Relaxed surfaces of PtVP6B5O26 (P2)

Miller indices refer to the conventional cell with roughly a = 4.4 Å, b = 23.7 Å, c = 4.4 Å, beta = 90.3°. A slab's termination, or an adsorbate's site, needn't be the most stable one. Unless it was free, the lattice is the bulk crystal's, which may come from another functional.

A (001) slab (15 B, 78 O, 18 P, 3 Pt and 3 V atoms), relaxed in r2SCAN with the first 45 atoms held:
117
Lattice="4.3805 0 0 0 23.7873 0 0 0 27.7432" pbc="T T F"
O 1.519 9.642 11.649
O 1.514 16.278 11.648
O 0.621 19.624 11.64
O 1.511 3.02 11.671
O 0.523 6.322 11.727
O 0.523 12.961 11.728
O 3.169 21.832 12.042
O 3.118 1.142 12.15
O 3.241 7.957 12.183
O 3.241 14.596 12.182
P 2.105 2.132 12.78
B 4.295 7.124 12.78
P 2.105 8.785 12.78
B 4.295 13.763 12.78
P 2.105 15.424 12.78
V 4.295 20.892 12.78
Pt 2.105 23.326 12.78
O 1.093 1.142 13.41
O 0.969 7.957 13.378
O 0.97 14.596 13.379
O 1.041 21.832 13.518
O 3.688 6.322 13.833
O 3.687 12.961 13.833
O 2.699 3.02 13.889
O 2.692 9.642 13.912
O 2.696 16.278 13.913
O 3.59 19.624 13.92
O 1.012 17.888 14.336
O 1.029 4.636 14.366
O 1.03 11.277 14.366
B 2.084 3.806 14.964
P 4.274 5.466 14.964
B 2.084 10.443 14.964
P 4.274 12.105 14.964
B 2.084 17.075 14.964
P 4.274 18.729 14.964
O 3.139 4.636 15.562
O 3.138 11.277 15.562
O 3.156 17.888 15.592
O 1.468 3.02 16.039
O 1.476 9.642 16.017
O 1.471 16.278 16.015
O 0.578 19.624 16.008
O 0.48 6.322 16.095
O 0.48 12.961 16.095
O 1.552 9.666 7.241
O 1.556 16.317 7.241
O 1.146 2.944 7.567
O 3.412 21.884 7.698
O 2.99 1.109 7.821
O 3.425 8.026 7.877
O 3.435 14.681 7.871
P 2.15 8.862 8.281
P 2.158 15.513 8.277
P 1.949 2.131 8.466
Pt 2.229 23.299 8.642
B 4.277 7.38 8.726
B 4.285 14.036 8.719
O 1.196 7.721 8.907
O 1.206 14.365 8.901
V 3.845 21.504 9.222
O 1.144 0.963 9.269
O 3.765 6.325 9.463
O 3.764 12.985 9.462
O 3.697 19.676 9.508
O 1.065 21.886 9.496
O 2.723 2.925 9.575
O 2.708 9.581 9.561
O 2.716 16.224 9.564
O 1.061 17.892 9.95
O 1.117 4.649 9.998
O 1.079 11.272 9.987
B 2.152 3.768 10.573
P 4.357 5.437 10.603
B 2.13 10.413 10.56
P 4.338 12.09 10.599
B 2.128 17.055 10.557
P 4.329 18.735 10.554
O 3.217 4.608 11.172
O 3.185 11.272 11.161
O 3.197 17.909 11.175
O 3.037 1.047 16.435
O 3.184 7.927 16.607
O 3.189 14.596 16.59
O 3.122 21.697 16.637
P 2.06 2.05 17.069
P 2.041 8.77 17.146
P 2.03 15.407 17.147
B 4.263 7.081 17.191
B 4.243 13.729 17.182
Pt 2.044 23.243 17.194
V 4.288 20.763 17.33
O 1.043 1.123 17.753
O 0.915 7.962 17.763
O 0.91 14.587 17.758
O 1.011 21.773 18.003
O 2.751 2.949 18.158
O 3.734 6.226 18.2
O 3.664 12.895 18.18
O 2.621 9.669 18.281
O 2.581 16.303 18.296
O 3.661 19.565 18.532
O 0.958 4.378 18.735
B 2.252 3.999 18.913
O 0.801 11.047 18.852
B 2.103 10.716 19.028
O 0.734 17.608 18.989
B 2.039 17.265 19.135
P 4.357 5.464 19.423
P 4.226 12.193 19.466
P 4.173 18.69 19.742
O 3.111 4.575 19.81
O 2.953 11.358 19.88
O 2.882 17.836 20.042
O 0.579 6.229 20.491
O 0.445 13.011 20.496
O 0.4 19.366 20.862

A (001) slab (15 B, 78 O, 18 P, 3 Pt and 3 V atoms), relaxed in r2SCAN with the first 45 atoms held:
117
Lattice="4.3805 0 0 0 23.7873 0 0 0 27.7504" pbc="T T F"
O 0.621 19.624 11.648
O 1.511 3.02 11.678
O 0.523 6.322 11.735
O 1.519 9.642 11.656
O 0.523 12.961 11.735
O 1.514 16.278 11.655
O 3.169 21.832 12.05
O 3.118 1.142 12.158
O 3.241 7.957 12.19
O 3.241 14.596 12.189
P 2.105 2.132 12.787
B 4.295 7.124 12.787
P 2.105 8.785 12.787
B 4.295 13.763 12.787
P 2.105 15.424 12.787
V 4.295 20.892 12.787
Pt 2.105 23.326 12.787
O 1.093 1.142 13.417
O 0.969 7.957 13.385
O 0.97 14.596 13.386
O 1.041 21.832 13.525
O 3.688 6.322 13.84
O 3.687 12.961 13.84
O 2.699 3.02 13.897
O 2.692 9.642 13.919
O 2.696 16.278 13.92
O 3.59 19.624 13.927
O 1.012 17.888 14.343
O 1.029 4.636 14.374
O 1.03 11.277 14.374
B 2.084 3.806 14.971
P 4.274 5.466 14.971
B 2.084 10.443 14.971
P 4.274 12.105 14.971
B 2.084 17.075 14.971
P 4.274 18.729 14.971
O 3.139 4.636 15.569
O 3.138 11.277 15.569
O 3.156 17.888 15.599
O 1.468 3.02 16.046
O 1.476 9.642 16.024
O 1.471 16.278 16.023
O 0.578 19.624 16.015
O 0.48 6.322 16.102
O 0.48 12.961 16.103
O 0.866 20.342 7.073
O 1.539 9.666 7.241
O 1.095 3.072 7.563
O 2.943 1.244 7.693
O 3.266 22.083 7.693
O 3.409 8.027 7.881
O 3.474 14.69 7.863
P 2.155 15.553 8.234
P 2.139 8.872 8.288
V 0.063 20.937 8.294
P 1.932 2.215 8.405
Pt 2.109 23.374 8.409
B 4.264 7.392 8.733
B 4.304 14.038 8.732
O 1.182 7.729 8.915
O 1.228 14.339 8.915
O 1.093 1.026 9.146
O 1.088 21.925 9.252
O 3.789 19.59 9.428
O 3.752 6.333 9.472
O 3.757 12.988 9.469
O 2.689 2.942 9.558
O 2.7 9.585 9.564
O 2.753 16.192 9.586
O 1.102 4.654 10.007
O 1.072 11.272 9.995
O 1.121 17.878 9.961
P 4.367 18.724 10.539
B 2.132 3.78 10.588
P 4.343 5.449 10.61
B 2.126 10.424 10.569
P 4.333 12.099 10.604
B 2.171 17.043 10.567
O 3.207 4.611 11.174
O 3.183 11.272 11.166
O 3.241 17.898 11.181
O 3.334 21.905 16.297
O 3.201 1.206 16.473
O 3.189 7.933 16.605
O 3.3 14.726 16.649
P 2.145 2.14 17.098
V 4.338 20.924 17.146
Pt 2.243 23.346 17.093
B 4.264 7.101 17.191
P 2.047 8.779 17.153
B 4.298 13.758 17.207
P 2.079 15.454 17.182
O 1.202 21.82 17.728
O 1.205 1.13 17.789
O 0.923 7.96 17.764
O 1.018 14.54 17.761
O 2.777 3.071 18.18
O 3.727 6.248 18.21
O 3.689 12.944 18.2
O 2.625 9.667 18.286
O 2.446 16.428 18.347
O 3.575 19.949 18.565
O 0.95 4.428 18.8
O 0.799 11.053 18.819
O 0.871 18.142 18.833
B 2.253 4.093 18.966
B 2.099 10.733 19.015
B 1.476 16.739 19.361
P 4.024 18.774 19.428
P 4.351 5.541 19.459
P 4.236 12.203 19.474
O 3.105 4.657 19.874
O 2.95 11.373 19.859
O 1.015 16.221 20.385
O 0.579 6.326 20.507
O 0.476 12.955 20.536
O 3.279 18.451 20.618
